Relaxed structures from a DFT study of Cu substituting for Ru at the Σ5 (310)[001] symmetric tilt grain boundary in CsCl-type RuAl

They can include metastable forms and reference structures, such as a clean host or a free molecule. Learned potentials proposed many of the starting structures, and made any amorphous part.

A periodic cell (Al78CuRu77), relaxed in r2SCAN with the first 24 atoms held:
156
Lattice="8.9491 0 0 0 9.4332 0 0 0 25.0331" pbc="T T T"
Ru 1.492 8.683 0.612
Ru 4.475 8.683 0.612
Ru 7.458 8.683 0.612
Al 0 4.099 0.861
Al 2.983 4.099 0.861
Al 5.966 4.099 0.861
Ru 1.492 5.923 1.692
Ru 4.475 5.923 1.692
Ru 7.458 5.923 1.692
Al 0 0.98 1.961
Al 2.983 0.98 1.961
Al 5.966 0.98 1.961
Al 0 8.631 23.527
Al 2.983 8.631 23.527
Al 5.966 8.631 23.527
Ru 1.492 3.82 23.87
Ru 4.475 3.82 23.87
Ru 7.458 3.82 23.87
Al 0 1.786 24.472
Al 2.983 1.786 24.472
Al 5.966 1.786 24.472
Ru 0 6.539 24.729
Ru 2.983 6.539 24.729
Ru 5.966 6.539 24.729
Ru 1.492 2.958 2.539
Ru 4.474 2.96 2.539
Ru 7.458 2.959 2.539
Al 0 7.749 2.635
Al 2.983 7.749 2.635
Al 5.966 7.748 2.636
Al 0.002 4.808 3.622
Al 2.982 4.808 3.622
Al 5.966 4.811 3.621
Ru 1.492 0.1 3.686
Ru 4.475 0.102 3.685
Ru 7.458 0.101 3.685
Al 0.004 2.033 4.534
Al 2.98 2.033 4.534
Al 5.966 2.039 4.522
Ru 1.491 6.714 4.492
Ru 4.471 6.713 4.488
Ru 7.462 6.713 4.489
Ru 1.492 3.873 5.485
Ru 4.476 3.872 5.486
Ru 7.457 3.872 5.486
Al 5.966 8.54 5.548
Al -0.001 8.552 5.55
Al 2.984 8.551 5.55
Ru 1.493 1.041 6.436
Ru 4.485 1.045 6.409
Ru 7.449 1.044 6.409
Al 0.001 5.787 6.38
Al 2.983 5.788 6.38
Al 5.967 5.794 6.372
Al 2.99 2.884 7.383
Al 5.967 2.874 7.393
Al 8.945 2.883 7.383
Ru 1.492 7.632 7.439
Ru 4.471 7.623 7.416
Ru 7.462 7.622 7.417
Ru 4.482 4.8 8.237
Ru 7.452 4.8 8.237
Al 3.015 0.128 8.25
Al 5.967 0.114 8.287
Al 8.92 0.128 8.25
Ru 1.492 4.809 8.253
Al 3.009 6.566 9.266
Al 5.967 6.599 9.286
Al 8.925 6.566 9.266
Ru 1.493 1.94 9.363
Ru 4.466 1.961 9.358
Ru 7.47 1.961 9.357
Al 2.987 3.931 10.016
Al 5.967 3.929 10.015
Al 8.948 3.93 10.016
Cu 1.493 8.437 10.074
Ru 4.429 8.479 10.186
Ru 7.507 8.48 10.187
Al 0.024 0.796 11.032
Al 2.963 0.796 11.032
Al 5.968 0.794 11.011
Ru 4.472 5.626 11.324
Ru 7.463 5.626 11.325
Ru 1.493 5.675 11.309
Al 5.968 7.647 11.944
Al 2.988 7.643 11.977
Al 8.947 7.643 11.978
Ru 0.01 2.9 12.222
Ru 2.974 2.9 12.222
Ru 5.965 2.893 12.213
Ru 4.463 0.738 13.125
Ru 7.473 0.739 13.125
Ru 1.494 0.813 13.173
Al 0.009 5.328 13.363
Al 2.978 5.328 13.363
Al 5.967 5.335 13.363
Ru 1.493 3.517 14.235
Ru 4.477 3.511 14.216
Ru 7.457 3.511 14.215
Al 5.968 8.45 14.472
Al 0.01 8.462 14.481
Al 2.976 8.462 14.482
Ru 4.472 6.477 15.048
Ru 7.463 6.477 15.048
Al 5.968 1.68 15.147
Ru 1.494 6.478 15.056
Al 2.994 1.687 15.17
Al 8.942 1.688 15.17
Al 2.989 4.63 16.141
Al 5.968 4.634 16.134
Al 8.946 4.63 16.141
Ru 1.493 9.333 16.213
Ru 4.479 9.328 16.204
Ru 7.457 9.328 16.203
Ru 1.493 2.719 17.01
Ru 4.48 2.721 17.008
Ru 7.455 2.721 17.008
Al 5.968 7.399 17.049
Al 0.001 7.4 17.052
Al 2.985 7.4 17.052
Ru 1.493 5.562 18.008
Ru 4.477 5.562 18.007
Ru 7.458 5.562 18.007
Al 2.989 0.884 18.069
Al 5.967 0.882 18.066
Al 8.946 0.884 18.068
Al 2.985 3.641 18.889
Al 5.967 3.642 18.891
Al 8.948 3.641 18.889
Ru 1.492 8.391 18.946
Ru 4.476 8.392 18.946
Ru 7.458 8.392 18.945
Ru 1.492 1.81 19.929
Ru 4.475 1.81 19.929
Ru 7.457 1.81 19.929
Al 0 6.544 19.909
Al 2.984 6.544 19.909
Al 5.967 6.544 19.909
Ru 1.492 4.609 20.759
Ru 4.475 4.61 20.76
Ru 7.458 4.61 20.76
Al 0 9.318 20.817
Al 2.983 9.318 20.817
Al 5.966 9.318 20.817
Al 0 2.827 21.818
Al 2.983 2.827 21.818
Al 5.967 2.828 21.818
Ru 1.492 7.449 21.869
Ru 4.475 7.449 21.869
Ru 7.458 7.449 21.869
Al 0 5.488 22.532
Al 2.983 5.488 22.532
Al 5.966 5.488 22.532
Ru 1.492 0.953 22.699
Ru 4.475 0.953 22.699
Ru 7.458 0.953 22.699

A slab (Al78CuRu77, net moment 5 μB), relaxed in r2SCAN with the first 24 atoms held:
156
Lattice="8.9491 0 0 0 9.4332 0 0 0 37.64" pbc="T T F"
Al 0.002 8.624 17.707
Al 2.985 8.624 17.707
Al 5.968 8.624 17.707
Ru 1.493 3.805 18.046
Ru 4.476 3.805 18.046
Ru 7.459 3.805 18.046
Al 0.002 1.776 18.647
Al 2.985 1.776 18.647
Al 5.968 1.776 18.647
Ru 0.002 6.536 18.913
Ru 2.985 6.536 18.913
Ru 5.968 6.536 18.913
Ru 1.493 8.679 19.827
Ru 4.476 8.679 19.827
Ru 7.459 8.679 19.827
Al 0.002 4.094 20.071
Al 2.985 4.094 20.071
Al 5.968 4.094 20.071
Ru 1.493 5.921 20.908
Ru 4.476 5.921 20.908
Ru 7.459 5.921 20.908
Al 0.002 0.979 21.171
Al 2.985 0.979 21.171
Al 5.968 0.979 21.171
Ru 3.027 2.656 6.52
Ru 5.928 2.655 6.52
Cu 0.003 2.833 6.504
Ru 1.445 0.936 7.49
Ru 4.477 0.892 7.492
Ru 7.512 0.936 7.49
Al 0.002 5.371 7.641
Al 2.973 5.407 7.612
Al 5.98 5.407 7.612
Ru 1.516 3.568 8.388
Ru 4.477 3.563 8.36
Ru 7.439 3.567 8.388
Al 0.003 8.385 8.449
Al 2.939 8.405 8.433
Al 6.015 8.405 8.433
Ru 4.477 6.494 9.228
Ru 1.492 6.488 9.255
Ru 7.462 6.488 9.256
Al 0.002 1.732 9.445
Al 2.969 1.708 9.429
Al 5.985 1.708 9.429
Al 0.002 4.625 10.336
Al 2.974 4.63 10.323
Al 5.978 4.63 10.323
Ru 1.49 9.287 10.329
Ru 4.477 9.282 10.294
Ru 7.463 9.287 10.328
Ru 1.498 2.729 11.236
Ru 4.476 2.73 11.209
Ru 7.455 2.729 11.236
Al 0.002 7.405 11.225
Al 2.988 7.407 11.214
Al 5.965 7.407 11.214
Al 0.002 0.846 12.203
Al 2.993 0.841 12.194
Al 5.96 0.841 12.193
Ru 1.494 5.555 12.201
Ru 4.476 5.554 12.186
Ru 7.458 5.555 12.201
Al 0.001 3.639 13.102
Al 2.991 3.642 13.097
Al 5.961 3.642 13.097
Ru 1.497 8.381 13.117
Ru 4.476 8.379 13.116
Ru 7.455 8.381 13.117
Ru 1.496 1.785 14.085
Ru 4.476 1.785 14.084
Ru 7.454 1.785 14.085
Al 0.001 6.537 14.092
Al 2.988 6.533 14.089
Al 5.964 6.533 14.089
Ru 1.493 4.602 14.954
Ru 4.476 4.603 14.955
Ru 7.458 4.602 14.954
Al 0.002 9.308 14.992
Al 2.986 9.307 14.993
Al 5.966 9.307 14.993
Al 0.001 2.809 15.982
Al 2.986 2.81 15.985
Al 5.966 2.81 15.985
Ru 1.492 7.441 16.046
Ru 4.476 7.44 16.048
Ru 7.46 7.44 16.046
Al 0.001 5.48 16.72
Al 2.984 5.48 16.721
Al 5.968 5.48 16.721
Ru 1.493 0.943 16.872
Ru 4.476 0.942 16.872
Ru 7.46 0.942 16.872
Ru 1.493 2.96 21.758
Ru 4.476 2.959 21.758
Ru 7.46 2.96 21.758
Al 0.002 7.744 21.86
Al 2.985 7.744 21.859
Al 5.967 7.744 21.859
Al 0.002 4.818 22.831
Al 2.985 4.818 22.831
Al 5.968 4.818 22.831
Ru 1.493 0.104 22.896
Ru 4.476 0.104 22.896
Ru 7.459 0.104 22.896
Ru 1.493 6.716 23.721
Ru 4.476 6.716 23.721
Ru 7.459 6.716 23.721
Al 0.002 2.025 23.753
Al 2.985 2.025 23.753
Al 5.968 2.025 23.753
Ru 1.494 3.871 24.693
Ru 4.477 3.871 24.693
Ru 7.46 3.871 24.693
Al 0.002 8.561 24.753
Al 2.985 8.561 24.753
Al 5.968 8.561 24.753
Al 0.003 5.782 25.607
Al 2.986 5.782 25.607
Al 5.969 5.782 25.607
Ru 1.494 1.042 25.653
Ru 4.477 1.042 25.653
Ru 7.46 1.042 25.653
Al 0.003 2.914 26.589
Al 2.986 2.914 26.589
Al 5.969 2.914 26.589
Ru 1.494 7.639 26.611
Ru 4.477 7.639 26.611
Ru 7.46 7.639 26.611
Al 0.004 0.091 27.541
Al 2.987 0.091 27.541
Al 5.97 0.091 27.541
Ru 1.495 4.809 27.464
Ru 4.478 4.809 27.464
Ru 7.461 4.809 27.464
Ru 1.496 2.013 28.547
Ru 4.479 2.013 28.547
Ru 7.462 2.013 28.547
Al 0.003 6.652 28.464
Al 2.986 6.652 28.464
Al 5.969 6.652 28.464
Al 0.004 3.894 29.334
Al 2.986 3.893 29.334
Al 5.97 3.893 29.334
Ru 1.495 8.554 29.495
Ru 4.479 8.554 29.495
Ru 7.462 8.554 29.495
Al 0.003 0.944 30.169
Al 2.986 0.944 30.169
Al 5.969 0.944 30.169
Ru 1.496 5.667 30.341
Ru 4.479 5.667 30.341
Ru 7.462 5.667 30.341
Al 0.003 7.44 31.14
Al 2.986 7.44 31.14
Al 5.969 7.44 31.14

A slab (Al78CuRu77, net moment 4.2 μB), relaxed in r2SCAN with the first 24 atoms held:
156
Lattice="8.9491 0 0 0 9.4332 0 0 0 37.64" pbc="T T F"
Al 0.002 8.624 17.707
Al 2.985 8.624 17.707
Al 5.968 8.624 17.707
Ru 1.493 3.805 18.046
Ru 4.476 3.805 18.046
Ru 7.459 3.805 18.046
Al 0.002 1.776 18.647
Al 2.985 1.776 18.647
Al 5.968 1.776 18.647
Ru 0.002 6.536 18.913
Ru 2.985 6.536 18.913
Ru 5.968 6.536 18.913
Ru 1.493 8.679 19.827
Ru 4.476 8.679 19.827
Ru 7.459 8.679 19.827
Al 0.002 4.094 20.071
Al 2.985 4.094 20.071
Al 5.968 4.094 20.071
Ru 1.493 5.921 20.908
Ru 4.476 5.921 20.908
Ru 7.459 5.921 20.908
Al 0.002 0.979 21.171
Al 2.985 0.979 21.171
Al 5.968 0.979 21.171
Ru 0.004 2.756 6.495
Ru 2.987 2.753 6.495
Ru 5.97 2.756 6.495
Ru 1.495 0.966 7.484
Ru 4.479 0.965 7.484
Ru 7.462 0.967 7.484
Al 0.003 5.383 7.597
Al 2.985 5.383 7.596
Al 5.968 5.384 7.597
Ru 1.495 3.552 8.397
Ru 4.476 3.552 8.397
Ru 7.46 3.552 8.398
Al 0.003 8.408 8.423
Al 2.986 8.408 8.424
Al 5.969 8.408 8.423
Ru 1.495 6.486 9.228
Ru 4.478 6.486 9.228
Ru 7.461 6.486 9.228
Al 0.003 1.701 9.443
Al 2.986 1.701 9.443
Al 5.968 1.701 9.443
Al 0.003 4.644 10.338
Al 2.985 4.644 10.338
Al 5.968 4.644 10.338
Ru 1.494 9.275 10.314
Ru 4.478 9.275 10.314
Ru 7.46 9.275 10.314
Ru 1.494 2.733 11.223
Ru 4.476 2.733 11.223
Ru 7.46 2.733 11.223
Al 0.002 7.4 11.211
Al 2.986 7.4 11.212
Al 5.969 7.4 11.211
Al 0.002 0.842 12.195
Al 2.985 0.842 12.195
Al 5.969 0.842 12.195
Ru 1.494 5.556 12.201
Ru 4.477 5.556 12.201
Ru 7.46 5.556 12.2
Al 0.002 3.638 13.1
Al 2.985 3.638 13.101
Al 5.968 3.638 13.1
Ru 1.494 8.379 13.116
Ru 4.477 8.379 13.116
Ru 7.46 8.38 13.116
Ru 1.493 1.782 14.085
Ru 4.476 1.782 14.085
Ru 7.459 1.782 14.085
Al 0.002 6.535 14.093
Al 2.985 6.535 14.093
Al 5.968 6.535 14.093
Ru 1.493 4.602 14.955
Ru 4.476 4.602 14.955
Ru 7.459 4.602 14.955
Al 0.002 9.305 14.993
Al 2.985 9.305 14.993
Al 5.968 9.305 14.993
Al 0.002 2.809 15.983
Al 2.985 2.809 15.983
Al 5.968 2.809 15.983
Ru 1.493 7.44 16.048
Ru 4.476 7.439 16.049
Ru 7.459 7.439 16.049
Al 0.002 5.479 16.721
Al 2.985 5.479 16.721
Al 5.968 5.479 16.721
Ru 1.494 0.943 16.873
Ru 4.476 0.942 16.872
Ru 7.46 0.942 16.872
Ru 1.494 2.962 21.764
Ru 4.476 2.959 21.757
Ru 7.46 2.959 21.756
Al 0.002 7.743 21.859
Al 2.984 7.743 21.859
Al 5.968 7.744 21.859
Al 0.001 4.82 22.831
Al 2.986 4.82 22.831
Al 5.968 4.819 22.831
Ru 1.493 0.102 22.895
Ru 4.474 0.104 22.896
Ru 7.462 0.104 22.896
Al 5.968 2.026 23.75
Ru 1.493 6.713 23.722
Ru 4.477 6.716 23.721
Ru 7.459 6.716 23.722
Al 0.005 2.026 23.752
Al 2.982 2.026 23.753
Ru 1.494 3.875 24.69
Ru 4.475 3.869 24.687
Ru 7.462 3.869 24.687
Al 5.969 8.568 24.741
Al 0.009 8.557 24.761
Al 2.978 8.557 24.761
Ru 1.495 1.042 25.649
Ru 4.477 1.045 25.648
Ru 7.462 1.046 25.648
Al 2.99 5.782 25.611
Al 5.969 5.767 25.611
Al 8.948 5.781 25.611
Al 0.006 2.915 26.588
Al 2.984 2.914 26.588
Al 5.969 2.918 26.589
Ru 1.494 7.626 26.642
Ru 4.494 7.642 26.597
Ru 7.444 7.642 26.598
Al 2.997 0.084 27.533
Al 5.97 0.101 27.535
Al 8.942 0.085 27.533
Ru 1.495 4.817 27.502
Ru 4.466 4.803 27.47
Ru 7.471 4.802 27.47
Al 3.036 6.681 28.434
Al 8.902 6.68 28.435
Ru 1.495 1.993 28.527
Ru 4.476 2.012 28.547
Al 5.969 6.638 28.47
Ru 7.463 2.015 28.55
Al 0.012 3.873 29.346
Al 2.979 3.872 29.347
Al 5.966 3.9 29.326
Ru 1.495 8.531 29.527
Ru 4.483 8.561 29.486
Ru 7.456 8.561 29.486
Al 0.009 0.947 30.167
Al 2.981 0.948 30.167
Al 5.969 0.946 30.17
Cu 1.496 5.705 30.267
Ru 4.436 5.667 30.348
Ru 7.503 5.665 30.346
Al 5.97 7.428 31.135
Al 3.018 7.461 31.13
Al 8.919 7.459 31.131

A slab (Al78CuRu77, net moment 4 μB), relaxed in r2SCAN with the first 24 atoms held:
156
Lattice="8.9491 0 0 0 9.4332 0 0 0 37.64" pbc="T T F"
Al 0.002 8.624 17.707
Al 2.985 8.624 17.707
Al 5.968 8.624 17.707
Ru 1.493 3.805 18.046
Ru 4.476 3.805 18.046
Ru 7.459 3.805 18.046
Al 0.002 1.776 18.647
Al 2.985 1.776 18.647
Al 5.968 1.776 18.647
Ru 0.002 6.536 18.913
Ru 2.985 6.536 18.913
Ru 5.968 6.536 18.913
Ru 1.493 8.679 19.827
Ru 4.476 8.679 19.827
Ru 7.459 8.679 19.827
Al 0.002 4.094 20.071
Al 2.985 4.094 20.071
Al 5.968 4.094 20.071
Ru 1.493 5.921 20.908
Ru 4.476 5.921 20.908
Ru 7.459 5.921 20.908
Al 0.002 0.979 21.171
Al 2.985 0.979 21.171
Al 5.968 0.979 21.171
Ru 5.97 2.82 6.483
Ru 2.998 2.68 6.552
Ru 8.941 2.68 6.552
Ru 4.529 0.972 7.477
Ru 7.412 0.973 7.478
Cu 1.494 0.832 7.572
Al 2.998 5.393 7.596
Al 5.969 5.378 7.589
Al 8.939 5.392 7.596
Ru 1.494 3.556 8.362
Ru 4.477 3.562 8.412
Ru 7.461 3.562 8.413
Al 3.052 8.378 8.44
Al 5.969 8.389 8.428
Al 8.886 8.377 8.439
Ru 1.495 6.486 9.214
Ru 4.485 6.468 9.245
Ru 7.453 6.468 9.245
Al 3.012 1.717 9.439
Al 8.926 1.717 9.44
Al 5.969 1.712 9.461
Ru 1.495 9.285 10.25
Al 0.009 4.638 10.343
Al 2.979 4.637 10.343
Ru 4.481 9.281 10.321
Ru 7.457 9.281 10.32
Al 5.969 4.637 10.355
Ru 1.494 2.72 11.213
Ru 4.477 2.732 11.236
Ru 7.46 2.732 11.236
Al 0.006 7.407 11.205
Al 2.982 7.407 11.205
Al 5.969 7.404 11.218
Al 0.011 0.838 12.187
Al 2.977 0.838 12.186
Al 5.969 0.841 12.203
Ru 1.494 5.562 12.198
Ru 4.473 5.56 12.205
Ru 7.464 5.559 12.206
Al 0.011 3.638 13.097
Al 2.976 3.638 13.097
Al 5.968 3.643 13.106
Ru 1.494 8.381 13.111
Ru 4.474 8.379 13.118
Ru 7.462 8.379 13.118
Ru 1.494 1.782 14.086
Ru 4.474 1.784 14.084
Ru 7.462 1.784 14.085
Al 0.003 6.536 14.094
Al 2.983 6.536 14.093
Al 5.968 6.536 14.095
Ru 1.493 4.602 14.957
Ru 4.474 4.601 14.956
Ru 7.461 4.601 14.956
Al 0.003 9.308 14.992
Al 2.984 9.308 14.991
Al 5.968 9.307 14.992
Al 0.003 2.809 15.984
Al 2.984 2.808 15.984
Al 5.968 2.808 15.982
Ru 1.493 7.444 16.041
Ru 4.476 7.44 16.049
Ru 7.46 7.441 16.049
Al 0.002 5.481 16.721
Al 2.984 5.481 16.721
Al 5.968 5.479 16.72
Ru 1.493 0.942 16.873
Ru 4.476 0.942 16.872
Ru 7.46 0.942 16.872
Ru 1.493 2.96 21.758
Ru 4.476 2.96 21.758
Ru 7.46 2.96 21.758
Al 0.001 7.744 21.86
Al 2.985 7.744 21.86
Al 5.968 7.744 21.859
Al 0.002 4.818 22.831
Al 2.985 4.818 22.831
Al 5.968 4.818 22.831
Ru 1.493 0.104 22.896
Ru 4.476 0.104 22.896
Ru 7.459 0.104 22.896
Ru 1.493 6.716 23.721
Ru 4.476 6.716 23.721
Ru 7.459 6.716 23.721
Al 0.002 2.025 23.753
Al 2.985 2.025 23.753
Al 5.968 2.025 23.753
Ru 1.494 3.871 24.693
Ru 4.477 3.871 24.693
Ru 7.46 3.871 24.693
Al 0.002 8.561 24.753
Al 2.985 8.561 24.753
Al 5.968 8.561 24.753
Al 0.003 5.782 25.607
Al 2.986 5.782 25.607
Al 5.969 5.782 25.607
Ru 1.494 1.042 25.653
Ru 4.477 1.042 25.653
Ru 7.46 1.042 25.653
Al 0.003 2.914 26.589
Al 2.986 2.914 26.589
Al 5.969 2.914 26.589
Ru 1.494 7.639 26.611
Ru 4.477 7.639 26.611
Ru 7.46 7.639 26.611
Al 0.004 0.091 27.541
Al 2.987 0.091 27.541
Al 5.97 0.091 27.541
Ru 1.495 4.809 27.464
Ru 4.478 4.809 27.464
Ru 7.461 4.809 27.464
Ru 1.496 2.013 28.548
Ru 4.479 2.013 28.548
Ru 7.462 2.013 28.548
Al 0.003 6.653 28.464
Al 2.986 6.653 28.464
Al 5.969 6.653 28.464
Al 0.004 3.894 29.334
Al 2.986 3.894 29.334
Al 5.97 3.894 29.334
Ru 1.495 8.554 29.495
Ru 4.478 8.554 29.495
Ru 7.462 8.554 29.495
Al 0.003 0.944 30.169
Al 2.986 0.944 30.169
Al 5.969 0.944 30.169
Ru 1.496 5.667 30.341
Ru 4.479 5.667 30.341
Ru 7.462 5.667 30.341
Al 0.003 7.441 31.14
Al 2.986 7.441 31.14
Al 5.969 7.441 31.14
